Relaxed crystal structures

Cs2BeO2 (P21/c), relaxed in r2SCAN:
{"group": "P2_1/c", "cell": {"a": 8.278, "b": 6.053, "c": 11.977, "beta": 132.11}, "sites": [["Cs", "4e", 0.1191, 0.0419, 0.2245], ["Cs", "4e", 0.3027, 0.5875, 0.1213], ["Be", "4e", 0.4096, 0.0537, 0.0245], ["O", "4e", 0.2798, 0.1187, 0.065], ["O", "4e", 0.3349, 0.5758, 0.3805]]}

Be(OH)2 (P212121), relaxed in r2SCAN:
{"group": "P2_12_12_1", "cell": {"a": 4.508, "b": 4.637, "c": 6.965}, "sites": [["Be", "4a", 0.0377, 0.1978, 0.1264], ["O", "4a", 0.1578, 0.9041, 0.2268], ["O", "4a", 0.1809, 0.6099, 0.5519], ["H", "4a", 0.1438, 0.0799, 0.7817], ["H", "4a", 0.2272, 0.4069, 0.5721]]}

K2BeSe2 (Ibam), relaxed in r2SCAN:
{"group": "Ibam", "cell": {"a": 6.784, "b": 12.95, "c": 6.082}, "sites": [["K", "8j", 0.1725, 0.3554, 0], ["Be", "4a", 0, 0, 0.25], ["Se", "8j", 0.1744, 0.097, 0]]}

Ca2BeN2 (P21/c), relaxed in r2SCAN:
{"group": "P2_1/c", "cell": {"a": 6.683, "b": 5.26, "c": 10.248, "beta": 133.53}, "sites": [["Ca", "4e", 0.1845, 0.1011, 0.2864], ["Ca", "4e", 0.2455, 0.6884, 0.1164], ["Be", "4e", 0.4076, 0.0804, 0.0396], ["N", "4e", 0.2565, 0.2241, 0.092], ["N", "4e", 0.3, 0.6756, 0.4055]]}
